K2TlInO2Se2 (Pmm2)

This crystal was modelled from KInOSe (Pmm2; itself a randomly generated crystal) by making a 1 + 1 superlattice of In and Tl (001) planes (on the ordered crystal's own axes).

Method
Quantum ESPRESSO relaxed the cell in PBEsol, with GBRV 1.5 ultrasoft PBEsol pseudopotentials, cutoffs of 50 Ry for the orbitals and 400 Ry for the density, and Gaussian smearing of 0.1 eV. That geometry also served for LAK (VASP). A copy was also relaxed with the machine-learned potential SevenNet-0.

Computing times, on virtual CPUs of a shared server
Method | k-points | One run
PBEsol (Quantum ESPRESSO) | 10×9×3 | 7 min on 8 CPUs
LAK (VASP) | 10×9×3 | not given
SevenNet-0 | n/a | under 1 s on 1 CPU
One run is the wall time to compute the 8-atom cell from scratch, at fixed geometry with those k-points, plus any analysis of its bands, orbitals and charges, which differs between methods.

A machine-learned potential finds that this structure, once disturbed, distorts and gains at least 28 meV per atom. The density of states is a broadened average over interpolated bands, and can be 20% or more from the value at the Fermi level itself.

Structure
The crystal is orthorhombic (Pmm2). Its primitive cell in JSON:
{"lattice_angstrom": [[3.6065, 0.0, 0.0], [0.0, 4.239, 0.0], [0.0, 0.0, 13.7066]], "species": ["O", "O", "K", "K", "Se", "Se", "Tl", "In"], "fractional": [[0.5, 0.0, 0.3912], [0.5, 0.0, 0.9022], [0.5, 0.5, 0.2857], [0.5, 0.5, 0.7922], [0.0, 0.5, 0.091], [0.0, 0.5, 0.5995], [0.0, 0.0, 0.4845], [0.0, 0.0, 0.9835]]}

Properties
Formation energy (eV/atom): PBEsol gives −0.889, SevenNet-0 gives −0.939
Volume per atom (Å³): PBEsol gives 26.19, SevenNet-0 gives 27.66
Density of states within 0.4 eV of E_F (states/eV per atom): PBEsol gives 0.21, LAK gives 0.14

It has no band gap in PBEsol, and the states at the Fermi level are mainly Se p.

Stability
At 0 K, SevenNet-0 finds a vibration that is very soft or unstable.